Relaxed structures from a DFT study of Mo(C6H6)2 adsorbed on TiN(111), with a full layer of O in the places of the next N

They can include metastable forms and reference structures, such as a clean host or a free molecule. Learned potentials proposed many of the starting structures, and made any amorphous part.

A slab (C12H12MoN36O24Ti48), relaxed in r2SCAN+rVV10 with the first 48 atoms held:
133
Lattice="10.3475 0 0 -5.1737 8.9612 0 0 0 30" pbc="T T F"
O 1.725 0 5
O 6.898 0 5
O -0.862 1.494 5
O 4.311 1.494 5
O 1.725 2.987 5
O 6.898 2.987 5
O -0.862 4.481 5
O 4.311 4.481 5
O -3.449 5.974 5
O 1.725 5.974 5
O -0.862 7.468 5
O 4.311 7.468 5
Ti 3.449 0 5.95
Ti 8.623 0 5.95
Ti 0.862 1.494 5.95
Ti 6.036 1.494 5.95
Ti -1.725 2.987 5.95
Ti 3.449 2.987 5.95
Ti 0.862 4.481 5.95
Ti 6.036 4.481 5.95
Ti -1.725 5.974 5.95
Ti 3.449 5.974 5.95
Ti -4.311 7.468 5.95
Ti 0.862 7.468 5.95
N 0 0 7.17
N 5.174 0 7.17
N 2.587 1.494 7.17
N 7.761 1.494 7.17
N 0 2.987 7.17
N 5.174 2.987 7.17
N -2.587 4.481 7.17
N 2.587 4.481 7.17
N 0 5.974 7.17
N 5.174 5.974 7.17
N -2.587 7.468 7.17
N 2.587 7.468 7.17
Ti 1.725 0 8.389
Ti 6.898 0 8.389
Ti -0.862 1.494 8.389
Ti 4.311 1.494 8.389
Ti 1.725 2.987 8.389
Ti 6.898 2.987 8.389
Ti -0.862 4.481 8.389
Ti 4.311 4.481 8.389
Ti -3.449 5.974 8.389
Ti 1.725 5.974 8.389
Ti -0.862 7.468 8.389
Ti 4.311 7.468 8.389
N 3.449 0.001 9.61
N 8.624 0.002 9.611
N 0.863 1.494 9.612
N 6.037 1.494 9.609
N -1.722 2.988 9.609
N 3.449 2.988 9.607
N 0.863 4.482 9.612
N 6.037 4.482 9.609
N -1.723 5.975 9.611
N 3.449 5.975 9.611
N -4.311 7.469 9.609
N 0.862 7.468 9.609
Ti 5.176 -0.001 10.821
Ti 2.59 1.498 10.825
Ti 7.763 1.499 10.823
Ti -0.001 2.988 10.826
Ti 5.172 2.989 10.821
Ti -2.584 4.478 10.822
Ti 2.591 4.479 10.824
Ti 0.002 5.978 10.826
Ti 5.176 5.978 10.821
Ti -2.589 7.469 10.822
Ti 2.584 7.469 10.822
Ti -5.171 8.96 10.825
N 1.723 0 12.062
N -0.862 1.496 12.063
N 4.31 1.496 12.054
N 1.725 2.989 12.062
N 6.904 2.989 12.055
N -0.862 4.481 12.063
N 4.31 4.482 12.055
N -3.447 5.98 12.058
N 1.723 5.977 12.061
N -0.859 7.467 12.06
N 4.315 7.471 12.06
N 1.727 8.959 12.058
Ti 3.455 0.006 13.28
Ti 8.628 0.014 13.297
Ti 0.872 1.505 13.298
Ti 6.037 1.509 13.268
Ti -1.719 2.998 13.31
Ti 3.457 2.996 13.296
Ti 0.872 4.49 13.298
Ti 6.037 4.485 13.268
Ti -1.718 5.981 13.298
Ti 3.455 5.987 13.283
Ti -4.306 7.476 13.317
Ti 0.868 7.482 13.316
O 5.175 0.002 14.237
O 2.594 1.493 14.246
O 7.757 1.494 14.244
O -0.001 2.987 14.243
O 5.173 2.986 14.244
O 2.594 4.481 14.247
O 7.756 4.48 14.245
O 0.001 5.976 14.24
O 5.176 5.972 14.237
O -2.589 7.465 14.24
O 2.585 7.468 14.24
O 5.174 8.958 14.241
H 4.041 1.265 16.189
H 4.025 4.677 16.192
H 6.543 1.268 16.267
H 6.526 4.711 16.282
C 4.554 1.214 17.14
C 4.532 4.729 17.146
C 5.97 1.218 17.183
C 5.948 4.746 17.196
H 2.726 1.207 18.304
C 3.808 1.186 18.344
H 2.699 4.7 18.302
C 3.78 4.737 18.347
C 6.64 1.198 18.432
Mo 5.214 2.973 18.427
C 6.612 4.769 18.448
H 7.722 1.226 18.46
H -2.654 4.758 18.482
C 4.477 1.167 19.595
C 5.895 1.173 19.639
C 4.443 4.76 19.601
C 5.861 4.776 19.652
H 3.906 1.169 20.515
H 3.868 4.744 20.519
H 6.407 1.18 20.593
H 6.368 4.772 20.608

A slab (C12H12MoN36O24Ti48), relaxed in r2SCAN+rVV10 with the first 48 atoms held:
133
Lattice="10.3475 0 0 -5.1737 8.9612 0 0 0 30" pbc="T T F"
O 1.725 0 5
O 6.898 0 5
O -0.862 1.494 5
O 4.311 1.494 5
O 1.725 2.987 5
O 6.898 2.987 5
O -0.862 4.481 5
O 4.311 4.481 5
O -3.449 5.974 5
O 1.725 5.974 5
O -0.862 7.468 5
O 4.311 7.468 5
Ti 3.449 0 5.95
Ti 8.623 0 5.95
Ti 0.862 1.494 5.95
Ti 6.036 1.494 5.95
Ti -1.725 2.987 5.95
Ti 3.449 2.987 5.95
Ti 0.862 4.481 5.95
Ti 6.036 4.481 5.95
Ti -1.725 5.974 5.95
Ti 3.449 5.974 5.95
Ti -4.311 7.468 5.95
Ti 0.862 7.468 5.95
N 0 0 7.17
N 5.174 0 7.17
N 2.587 1.494 7.17
N 7.761 1.494 7.17
N 0 2.987 7.17
N 5.174 2.987 7.17
N -2.587 4.481 7.17
N 2.587 4.481 7.17
N 0 5.974 7.17
N 5.174 5.974 7.17
N -2.587 7.468 7.17
N 2.587 7.468 7.17
Ti 1.725 0 8.389
Ti 6.898 0 8.389
Ti -0.862 1.494 8.389
Ti 4.311 1.494 8.389
Ti 1.725 2.987 8.389
Ti 6.898 2.987 8.389
Ti -0.862 4.481 8.389
Ti 4.311 4.481 8.389
Ti -3.449 5.974 8.389
Ti 1.725 5.974 8.389
Ti -0.862 7.468 8.389
Ti 4.311 7.468 8.389
N 3.45 0.001 9.609
N 8.623 0 9.609
N 0.863 1.494 9.609
N 6.037 1.494 9.611
N -1.724 2.988 9.609
N 3.451 2.989 9.611
N 0.863 4.482 9.608
N 6.037 4.482 9.609
N -1.724 5.976 9.61
N 3.45 5.976 9.612
N -4.311 7.469 9.611
N 0.863 7.469 9.612
Ti 5.172 0.002 10.826
Ti 10.345 0.003 10.824
Ti 2.589 1.494 10.821
Ti 7.764 1.492 10.824
Ti 0.002 2.99 10.822
Ti 5.177 2.991 10.823
Ti -2.588 4.482 10.821
Ti 2.584 4.483 10.822
Ti 0.002 5.973 10.823
Ti 5.176 5.974 10.826
Ti -2.585 7.472 10.823
Ti 2.589 7.471 10.827
N 1.729 -0.001 12.059
N 6.9 0.002 12.063
N 4.313 1.493 12.06
N 9.485 1.492 12.056
N 1.727 2.991 12.054
N 6.896 2.99 12.059
N -0.86 4.485 12.054
N 4.315 4.484 12.06
N -3.45 5.975 12.061
N 1.726 5.977 12.062
N -0.861 7.472 12.061
N 4.312 7.47 12.063
Ti 3.453 0.014 13.314
Ti 8.63 0.011 13.307
Ti 0.864 1.509 13.271
Ti 6.045 1.503 13.299
Ti -1.712 2.997 13.27
Ti 3.459 2.995 13.28
Ti 0.868 4.489 13.294
Ti 6.047 4.49 13.315
Ti -1.722 5.987 13.284
Ti 3.453 5.982 13.3
Ti -4.307 7.48 13.298
Ti 0.868 7.475 13.299
O 0.003 0.004 14.246
O 5.172 0 14.241
O 2.584 1.495 14.237
O 7.763 1.497 14.246
O 0.002 2.99 14.244
O 5.176 2.989 14.24
O -2.584 4.479 14.238
O 2.585 4.475 14.245
O -0.003 5.969 14.245
O 5.175 5.972 14.241
O -2.586 7.471 14.24
O 2.587 7.468 14.243
H 2.11 3.143 16.164
H -0.861 4.816 16.16
H 0.904 0.957 16.321
H 8.25 2.644 16.311
C 1.919 2.698 17.13
C -1.145 4.419 17.126
C 1.234 1.462 17.22
C -1.842 3.189 17.212
H 2.819 4.332 18.233
H -0.226 6.039 18.233
C 2.317 3.376 18.309
C -0.779 5.112 18.306
Mo 0.076 3.007 18.431
C 0.944 0.904 18.49
H 7.664 1.698 18.542
C 8.176 2.65 18.48
H -4.775 8.932 18.555
C 2.028 2.819 19.581
C -1.108 4.574 19.577
C 1.34 1.581 19.672
C -1.805 3.341 19.664
H 2.312 3.348 20.483
H -0.809 5.091 20.48
H 1.099 1.165 20.642
H 8.309 2.918 20.633

A slab (C12H12MoN36O24Ti48), relaxed in r2SCAN+rVV10 with the first 48 atoms held:
133
Lattice="10.3475 0 0 -5.1737 8.9612 0 0 0 30" pbc="T T F"
O 1.725 0 5
O 6.898 0 5
O -0.862 1.494 5
O 4.311 1.494 5
O 1.725 2.987 5
O 6.898 2.987 5
O -0.862 4.481 5
O 4.311 4.481 5
O -3.449 5.974 5
O 1.725 5.974 5
O -0.862 7.468 5
O 4.311 7.468 5
Ti 3.449 0 5.95
Ti 8.623 0 5.95
Ti 0.862 1.494 5.95
Ti 6.036 1.494 5.95
Ti -1.725 2.987 5.95
Ti 3.449 2.987 5.95
Ti 0.862 4.481 5.95
Ti 6.036 4.481 5.95
Ti -1.725 5.974 5.95
Ti 3.449 5.974 5.95
Ti -4.311 7.468 5.95
Ti 0.862 7.468 5.95
N 0 0 7.17
N 5.174 0 7.17
N 2.587 1.494 7.17
N 7.761 1.494 7.17
N 0 2.987 7.17
N 5.174 2.987 7.17
N -2.587 4.481 7.17
N 2.587 4.481 7.17
N 0 5.974 7.17
N 5.174 5.974 7.17
N -2.587 7.468 7.17
N 2.587 7.468 7.17
Ti 1.725 0 8.389
Ti 6.898 0 8.389
Ti -0.862 1.494 8.389
Ti 4.311 1.494 8.389
Ti 1.725 2.987 8.389
Ti 6.898 2.987 8.389
Ti -0.862 4.481 8.389
Ti 4.311 4.481 8.389
Ti -3.449 5.974 8.389
Ti 1.725 5.974 8.389
Ti -0.862 7.468 8.389
Ti 4.311 7.468 8.389
N 3.45 0.001 9.611
N 8.623 0.001 9.611
N 0.864 1.494 9.61
N 6.036 1.494 9.611
N -1.724 2.988 9.607
N 3.45 2.988 9.609
N 0.864 4.482 9.61
N 6.036 4.482 9.61
N -1.724 5.976 9.61
N 3.45 5.976 9.611
N -4.311 7.469 9.609
N 0.863 7.469 9.609
Ti 0.002 0 10.822
Ti 2.59 1.497 10.825
Ti 7.763 1.497 10.823
Ti -0.003 2.989 10.82
Ti 5.173 2.989 10.823
Ti -2.584 4.479 10.82
Ti 2.591 4.479 10.825
Ti 0.002 5.978 10.821
Ti 5.175 5.979 10.825
Ti -2.59 7.47 10.824
Ti 2.584 7.47 10.825
Ti 0.003 8.96 10.826
N 6.898 0 12.062
N -0.862 1.495 12.056
N 4.311 1.496 12.063
N 1.729 2.989 12.057
N 6.9 2.988 12.056
N -0.861 4.482 12.054
N 4.309 4.482 12.062
N -3.45 5.979 12.057
N 1.726 5.979 12.061
N -0.859 7.472 12.061
N 4.314 7.468 12.063
N -3.447 8.96 12.062
Ti 3.454 0.011 13.303
Ti 8.625 0.011 13.287
Ti 0.871 1.504 13.28
Ti 6.045 1.501 13.289
Ti -1.719 2.999 13.294
Ti 3.459 2.998 13.314
Ti 0.867 4.492 13.279
Ti 6.04 4.493 13.278
Ti -1.717 5.984 13.278
Ti 3.456 5.983 13.303
Ti -4.307 7.482 13.316
Ti 0.867 7.475 13.315
O -0.002 0.004 14.243
O 2.585 1.496 14.241
O 7.765 1.5 14.247
O -0.002 2.987 14.234
O 5.178 2.987 14.244
O -2.586 4.479 14.234
O 2.583 4.478 14.244
O -0.002 5.972 14.242
O 5.177 5.975 14.241
O -2.587 7.462 14.243
O 2.586 7.468 14.242
O 0.001 8.96 14.242
H -0.629 1.496 16.18
H 6.73 3.287 16.192
H 0.665 3.602 16.467
H -2.343 5.409 16.456
C -0.38 1.843 17.173
C 6.928 3.677 17.181
C 0.357 3.041 17.34
C -2.693 4.883 17.334
H 8.946 0.214 18.173
H 5.957 2.029 18.2
C 9.528 1.117 18.308
C 6.492 2.962 18.324
Mo -1.603 3.246 18.494
C 0.653 3.515 18.641
C -2.4 5.375 18.63
H -1.825 6.285 18.742
H 1.197 4.443 18.765
C -0.524 1.59 19.612
C 6.784 3.452 19.623
C 0.214 2.791 19.779
C 7.513 4.66 19.776
H 9.47 1.047 20.479
H 6.471 2.895 20.497
H 0.422 3.164 20.774
H -2.592 5.024 20.766

A slab (C12H12MoN36O24Ti48), relaxed in r2SCAN+rVV10 with the first 48 atoms held:
133
Lattice="10.3475 0 0 -5.1737 8.9612 0 0 0 30" pbc="T T F"
O 1.725 0 5
O 6.898 0 5
O -0.862 1.494 5
O 4.311 1.494 5
O 1.725 2.987 5
O 6.898 2.987 5
O -0.862 4.481 5
O 4.311 4.481 5
O -3.449 5.974 5
O 1.725 5.974 5
O -0.862 7.468 5
O 4.311 7.468 5
Ti 3.449 0 5.95
Ti 8.623 0 5.95
Ti 0.862 1.494 5.95
Ti 6.036 1.494 5.95
Ti -1.725 2.987 5.95
Ti 3.449 2.987 5.95
Ti 0.862 4.481 5.95
Ti 6.036 4.481 5.95
Ti -1.725 5.974 5.95
Ti 3.449 5.974 5.95
Ti -4.311 7.468 5.95
Ti 0.862 7.468 5.95
N 0 0 7.17
N 5.174 0 7.17
N 2.587 1.494 7.17
N 7.761 1.494 7.17
N 0 2.987 7.17
N 5.174 2.987 7.17
N -2.587 4.481 7.17
N 2.587 4.481 7.17
N 0 5.974 7.17
N 5.174 5.974 7.17
N -2.587 7.468 7.17
N 2.587 7.468 7.17
Ti 1.725 0 8.389
Ti 6.898 0 8.389
Ti -0.862 1.494 8.389
Ti 4.311 1.494 8.389
Ti 1.725 2.987 8.389
Ti 6.898 2.987 8.389
Ti -0.862 4.481 8.389
Ti 4.311 4.481 8.389
Ti -3.449 5.974 8.389
Ti 1.725 5.974 8.389
Ti -0.862 7.468 8.389
Ti 4.311 7.468 8.389
N 3.449 0.001 9.61
N 8.624 0.001 9.61
N 0.863 1.495 9.611
N 6.036 1.495 9.609
N -1.724 2.988 9.61
N 3.449 2.989 9.61
N 0.863 4.481 9.611
N 6.036 4.482 9.611
N -1.724 5.974 9.61
N 3.45 5.975 9.61
N -4.311 7.468 9.609
N 0.862 7.468 9.607
Ti 0.004 0 10.823
Ti 5.177 0 10.821
Ti 2.589 1.497 10.823
Ti 7.761 1.497 10.82
Ti -0.001 2.989 10.827
Ti 5.172 2.989 10.824
Ti -2.584 4.48 10.824
Ti 2.588 4.481 10.824
Ti 0.001 5.978 10.825
Ti 5.175 5.978 10.826
Ti -2.587 7.469 10.822
Ti 2.584 7.469 10.82
N 1.721 0.001 12.062
N 6.899 0.002 12.054
N -0.859 1.498 12.059
N 4.312 1.498 12.056
N 1.726 2.988 12.063
N 6.901 2.99 12.061
N -0.861 4.481 12.062
N 4.313 4.481 12.062
N -3.451 5.976 12.062
N 1.725 5.975 12.059
N -0.86 7.468 12.055
N 4.316 7.468 12.057
Ti 3.455 0.009 13.274
Ti 8.632 0.008 13.27
Ti 0.872 1.503 13.307
Ti 6.043 1.502 13.287
Ti -1.719 2.997 13.306
Ti 3.453 3.001 13.304
Ti 0.866 4.494 13.298
Ti 6.04 4.489 13.302
Ti -1.719 5.98 13.286
Ti 3.454 5.985 13.288
Ti -4.302 7.478 13.317
Ti 0.868 7.478 13.292
O 10.346 -0.001 14.239
O 2.592 1.494 14.242
O 7.761 1.492 14.241
O -0.001 2.985 14.241
O 5.172 2.98 14.245
O -2.587 4.479 14.242
O 2.587 4.484 14.243
O 0 5.982 14.247
O 5.172 5.976 14.241
O -2.584 7.469 14.24
O 2.585 7.47 14.237
O 0.001 8.96 14.238
H -0.933 7.519 16.173
H 7.818 0.449 16.264
H 4.401 1.044 16.312
H 2.468 6.94 16.515
C -0.984 8.01 17.135
C 4.28 0.461 17.215
C 7.795 0.007 17.252
C 2.516 7.563 17.399
H 7.875 1.914 18.279
H -1.149 6.16 18.251
C -1.104 7.24 18.318
C 7.821 0.839 18.398
C 4.257 1.1 18.479
H 4.355 2.177 18.536
Mo 0.765 8.525 18.501
C 2.434 6.99 18.692
H 2.326 5.918 18.8
C -1.126 7.878 19.584
C 4.142 0.331 19.665
C 7.741 0.268 19.694
C 2.46 7.822 19.841
H -1.194 7.288 20.489
H 4.147 0.818 20.631
H 7.739 0.905 20.57
H 2.377 7.385 20.829

A slab (C12H12MoN36O24Ti48), relaxed in r2SCAN+rVV10 with the first 48 atoms held:
133
Lattice="10.3475 0 0 -5.1737 8.9612 0 0 0 30" pbc="T T F"
O 1.725 0 5
O 6.898 0 5
O -0.862 1.494 5
O 4.311 1.494 5
O 1.725 2.987 5
O 6.898 2.987 5
O -0.862 4.481 5
O 4.311 4.481 5
O -3.449 5.974 5
O 1.725 5.974 5
O -0.862 7.468 5
O 4.311 7.468 5
Ti 3.449 0 5.95
Ti 8.623 0 5.95
Ti 0.862 1.494 5.95
Ti 6.036 1.494 5.95
Ti -1.725 2.987 5.95
Ti 3.449 2.987 5.95
Ti 0.862 4.481 5.95
Ti 6.036 4.481 5.95
Ti -1.725 5.974 5.95
Ti 3.449 5.974 5.95
Ti -4.311 7.468 5.95
Ti 0.862 7.468 5.95
N 0 0 7.17
N 5.174 0 7.17
N 2.587 1.494 7.17
N 7.761 1.494 7.17
N 0 2.987 7.17
N 5.174 2.987 7.17
N -2.587 4.481 7.17
N 2.587 4.481 7.17
N 0 5.974 7.17
N 5.174 5.974 7.17
N -2.587 7.468 7.17
N 2.587 7.468 7.17
Ti 1.725 0 8.389
Ti 6.898 0 8.389
Ti -0.862 1.494 8.389
Ti 4.311 1.494 8.389
Ti 1.725 2.987 8.389
Ti 6.898 2.987 8.389
Ti -0.862 4.481 8.389
Ti 4.311 4.481 8.389
Ti -3.449 5.974 8.389
Ti 1.725 5.974 8.389
Ti -0.862 7.468 8.389
Ti 4.311 7.468 8.389
N 8.628 0 9.614
N 0.862 1.488 9.615
N 6.037 1.496 9.618
N -1.717 2.975 9.595
N 3.458 3.003 9.596
N 0.864 4.482 9.618
N 6.035 4.487 9.615
N -1.727 5.979 9.614
N 3.455 5.977 9.615
N -4.311 7.468 9.605
N 0.848 7.468 9.595
N -1.729 8.958 9.615
Ti 2.611 1.535 10.779
Ti 7.783 1.494 10.837
Ti -0.01 2.969 10.829
Ti 5.164 3.013 10.836
Ti -2.565 4.443 10.784
Ti 2.614 4.485 10.835
Ti -0.01 5.993 10.835
Ti 2.544 7.468 10.785
Ti -0.01 8.943 10.828
Ti 5.202 6.022 10.884
Ti -2.638 7.472 10.872
Ti -5.145 8.919 10.874
N 1.754 0.052 12.008
N 6.924 5.928 12.012
N 4.259 7.467 12.013
N -0.861 1.499 12.056
N 4.311 1.507 12.059
N 1.737 2.993 12.06
N 6.907 2.985 12.064
N -0.86 4.471 12.061
N 4.312 4.48 12.066
N 1.718 5.98 12.064
N -0.857 7.472 12.054
N 1.716 8.958 12.062
Ti 3.41 0.007 13.202
Ti 0.887 1.463 13.205
Ti 6.056 4.521 13.213
Ti -1.761 5.985 13.188
Ti 3.474 6.01 13.209
Ti 3.478 8.935 13.193
Ti 6.052 1.499 13.332
Ti 0.859 4.498 13.332
Ti -1.716 3.002 13.355
Ti 3.451 2.99 13.38
Ti 0.871 7.482 13.355
O 2.589 1.495 14.249
O 7.765 1.495 14.24
O -0.002 2.987 14.241
O 5.168 2.976 14.242
O 2.581 4.471 14.242
O -0.002 5.979 14.24
O -0.001 8.959 14.241
O -2.584 4.483 14.251
O -2.607 7.477 14.342
O 2.587 7.469 14.251
O 5.179 5.981 14.402
O -5.155 8.95 14.351
Ti -4.308 7.467 14.982
H -2.584 5.646 15.941
H 3.692 7.799 15.911
H -1.553 7.895 16.41
H -0.283 0.973 16.487
C -2.645 6.091 16.929
C 4.09 7.96 16.91
C -2.036 7.345 17.206
C 9.895 0.226 17.252
H 3.363 6.042 17.602
H 6.617 4.395 17.717
C 3.841 6.97 17.888
C 7.08 5.345 17.951
Mo -4.255 7.427 17.988
C -2.051 7.856 18.518
C -0.058 0.462 18.583
H -1.594 8.812 18.735
H 0.433 1.388 18.85
C 4.211 7.223 19.228
C -3.261 5.849 19.272
C -2.646 7.095 19.552
C 4.836 8.448 19.571
H 4.039 6.474 19.99
H 6.604 5.296 20.068
H -2.679 7.491 20.56
H 5.155 8.615 20.593

A slab (C12H12MoN36O24Ti48, net moment 0.7 μB), relaxed in r2SCAN+rVV10 with the first 48 atoms held:
133
Lattice="10.3475 0 0 -5.1737 8.9612 0 0 0 30" pbc="T T F"
O 1.725 0 5
O 6.898 0 5
O -0.862 1.494 5
O 4.311 1.494 5
O 1.725 2.987 5
O 6.898 2.987 5
O -0.862 4.481 5
O 4.311 4.481 5
O -3.449 5.974 5
O 1.725 5.974 5
O -0.862 7.468 5
O 4.311 7.468 5
Ti 3.449 0 5.95
Ti 8.623 0 5.95
Ti 0.862 1.494 5.95
Ti 6.036 1.494 5.95
Ti -1.725 2.987 5.95
Ti 3.449 2.987 5.95
Ti 0.862 4.481 5.95
Ti 6.036 4.481 5.95
Ti -1.725 5.974 5.95
Ti 3.449 5.974 5.95
Ti -4.311 7.468 5.95
Ti 0.862 7.468 5.95
N 0 0 7.17
N 5.174 0 7.17
N 2.587 1.494 7.17
N 7.761 1.494 7.17
N 0 2.987 7.17
N 5.174 2.987 7.17
N -2.587 4.481 7.17
N 2.587 4.481 7.17
N 0 5.974 7.17
N 5.174 5.974 7.17
N -2.587 7.468 7.17
N 2.587 7.468 7.17
Ti 1.725 0 8.389
Ti 6.898 0 8.389
Ti -0.862 1.494 8.389
Ti 4.311 1.494 8.389
Ti 1.725 2.987 8.389
Ti 6.898 2.987 8.389
Ti -0.862 4.481 8.389
Ti 4.311 4.481 8.389
Ti -3.449 5.974 8.389
Ti 1.725 5.974 8.389
Ti -0.862 7.468 8.389
Ti 4.311 7.468 8.389
N 3.45 0.001 9.609
N 8.623 0 9.61
N 0.863 1.494 9.609
N 6.037 1.494 9.612
N -1.725 2.988 9.609
N 3.451 2.989 9.611
N 0.863 4.482 9.608
N 6.036 4.482 9.609
N -1.724 5.976 9.611
N 3.45 5.976 9.612
N -4.311 7.469 9.611
N 0.863 7.469 9.612
Ti 5.172 0.002 10.827
Ti 10.344 0.003 10.825
Ti 2.589 1.494 10.822
Ti 7.764 1.492 10.825
Ti 0.001 2.99 10.822
Ti 5.176 2.991 10.824
Ti -2.588 4.482 10.821
Ti 2.584 4.482 10.823
Ti 0.003 5.973 10.823
Ti 5.176 5.974 10.827
Ti -2.586 7.472 10.824
Ti 2.588 7.471 10.828
N 6.9 0.002 12.064
N 4.313 1.493 12.061
N 9.484 1.492 12.056
N 1.727 2.992 12.053
N 6.895 2.99 12.059
N -0.86 4.485 12.053
N 4.314 4.484 12.061
N 1.726 5.978 12.062
N 6.896 5.975 12.061
N -0.861 7.472 12.061
N 4.311 7.47 12.065
N -3.445 8.96 12.059
Ti 3.451 0.015 13.314
Ti 8.629 0.011 13.307
Ti 0.863 1.51 13.265
Ti 6.045 1.503 13.298
Ti -1.711 2.996 13.266
Ti 3.46 2.995 13.281
Ti 0.866 4.49 13.29
Ti 6.047 4.491 13.313
Ti -1.724 5.988 13.278
Ti 3.452 5.982 13.3
Ti -4.308 7.48 13.299
Ti 0.866 7.475 13.3
O 0.002 0.005 14.25
O 5.171 0 14.243
O 2.583 1.496 14.241
O 0.001 2.99 14.247
O 5.176 2.99 14.243
O -2.584 4.478 14.239
O 2.582 4.474 14.249
O -0.005 5.968 14.248
O 5.174 5.972 14.243
O -2.586 7.471 14.243
O 2.586 7.468 14.246
O 7.763 1.499 14.25
H 2.014 3.174 16.117
H -0.914 4.879 16.114
H 0.769 1.008 16.264
H 8.158 2.731 16.264
C 1.819 2.725 17.081
C -1.211 4.491 17.079
C 1.113 1.501 17.165
C 8.417 3.274 17.164
H 2.747 4.338 18.191
H -0.265 6.094 18.186
C 2.231 3.389 18.264
C -0.837 5.178 18.26
C 0.816 0.94 18.433
C 8.075 2.742 18.433
Mo -0.018 3.059 18.39
H 0.252 0.018 18.492
H 7.549 1.798 18.493
C 1.934 2.831 19.534
C -1.178 4.648 19.531
C 1.225 1.604 19.619
C -1.896 3.427 19.617
H 2.226 3.351 20.437
H -0.869 5.159 20.434
H 0.976 1.188 20.587
H 8.211 3.007 20.586

A slab (C12H12MoN36O24Ti48, net moment 0.6 μB), relaxed in rev-vdW-DF2 with the first 48 atoms held:
133
Lattice="10.362 0 0 -5.181 8.9737 0 0 0 30.042" pbc="T T F"
O 1.727 0 5.007
O 6.908 0 5.007
O -0.863 1.496 5.007
O 4.317 1.496 5.007
O 1.727 2.991 5.007
O 6.908 2.991 5.007
O -0.863 4.487 5.007
O 4.317 4.487 5.007
O -3.454 5.982 5.007
O 1.727 5.982 5.007
O -0.863 7.479 5.007
O 4.317 7.479 5.007
Ti 3.454 0 5.958
Ti 8.635 0 5.958
Ti 0.863 1.496 5.958
Ti 6.045 1.496 5.958
Ti -1.727 2.991 5.958
Ti 3.454 2.991 5.958
Ti 0.863 4.487 5.958
Ti 6.045 4.487 5.958
Ti -1.727 5.982 5.958
Ti 3.454 5.982 5.958
Ti -4.317 7.479 5.958
Ti 0.863 7.479 5.958
N 0 0 7.18
N 5.181 0 7.18
N 2.591 1.496 7.18
N 7.772 1.496 7.18
N 0 2.991 7.18
N 5.181 2.991 7.18
N -2.591 4.487 7.18
N 2.591 4.487 7.18
N 0 5.982 7.18
N 5.181 5.982 7.18
N -2.591 7.479 7.18
N 2.591 7.479 7.18
Ti 1.727 0 8.401
Ti 6.908 0 8.401
Ti -0.863 1.496 8.401
Ti 4.317 1.496 8.401
Ti 1.727 2.991 8.401
Ti 6.908 2.991 8.401
Ti -0.863 4.487 8.401
Ti 4.317 4.487 8.401
Ti -3.454 5.982 8.401
Ti 1.727 5.982 8.401
Ti -0.863 7.479 8.401
Ti 4.317 7.479 8.401
N 3.455 0.001 9.623
N 8.635 0 9.623
N 0.864 1.496 9.622
N 6.045 1.496 9.624
N -1.727 2.992 9.622
N 3.456 2.993 9.623
N 0.865 4.489 9.621
N 6.045 4.489 9.622
N -1.726 5.985 9.623
N 3.455 5.984 9.625
N -4.317 7.479 9.624
N 0.865 7.48 9.625
Ti -0.002 0.003 10.839
Ti 5.181 0.002 10.842
Ti 2.593 1.496 10.836
Ti 7.775 1.495 10.839
Ti 0.002 2.995 10.836
Ti 5.184 2.995 10.839
Ti -2.591 4.489 10.837
Ti 2.589 4.489 10.839
Ti 0.003 5.982 10.839
Ti 5.183 5.983 10.842
Ti -2.588 7.482 10.839
Ti 2.592 7.481 10.843
N 6.91 0.001 12.079
N 4.319 1.494 12.075
N 9.497 1.493 12.069
N 1.73 2.996 12.067
N 6.905 2.994 12.073
N -0.861 4.491 12.067
N 4.321 4.49 12.076
N -3.455 5.983 12.075
N 1.729 5.985 12.077
N -0.862 7.482 12.076
N 4.318 7.48 12.079
N -3.45 8.972 12.073
Ti 3.457 0.013 13.33
Ti 8.641 0.01 13.323
Ti 0.865 1.511 13.282
Ti 6.053 1.504 13.316
Ti -1.714 3 13.281
Ti 3.464 2.998 13.298
Ti 0.868 4.494 13.308
Ti 6.055 4.496 13.33
Ti -1.725 5.994 13.299
Ti 3.457 5.989 13.318
Ti -4.314 7.489 13.315
Ti 0.868 7.483 13.318
O 0.003 0.005 14.275
O 5.179 0 14.269
O 2.587 1.497 14.264
O 7.775 1.5 14.275
O 0.001 2.993 14.27
O 5.183 2.993 14.269
O -2.587 4.485 14.265
O 2.587 4.48 14.275
O -0.003 5.976 14.275
O 5.183 5.981 14.269
O -2.589 7.48 14.269
O 2.591 7.478 14.272
H 2.066 3.109 16.212
H -0.88 4.811 16.22
H 0.822 0.924 16.322
H 8.212 2.64 16.329
C 1.161 1.409 17.238
C 1.865 2.643 17.176
C 8.469 3.173 17.247
C -1.177 4.4 17.185
H 2.787 4.251 18.318
H -0.238 5.998 18.328
C 2.269 3.293 18.374
C -0.809 5.07 18.384
C 0.858 0.827 18.5
C 8.124 2.615 18.509
Mo 0.018 2.948 18.482
H -4.886 8.868 18.542
H 7.597 1.661 18.551
C 1.965 2.713 19.639
C -1.154 4.513 19.648
C 1.258 1.478 19.702
C -1.869 3.283 19.711
H 2.253 3.224 20.558
H -0.851 5.015 20.568
H 1.004 1.043 20.669
H 8.247 2.844 20.678
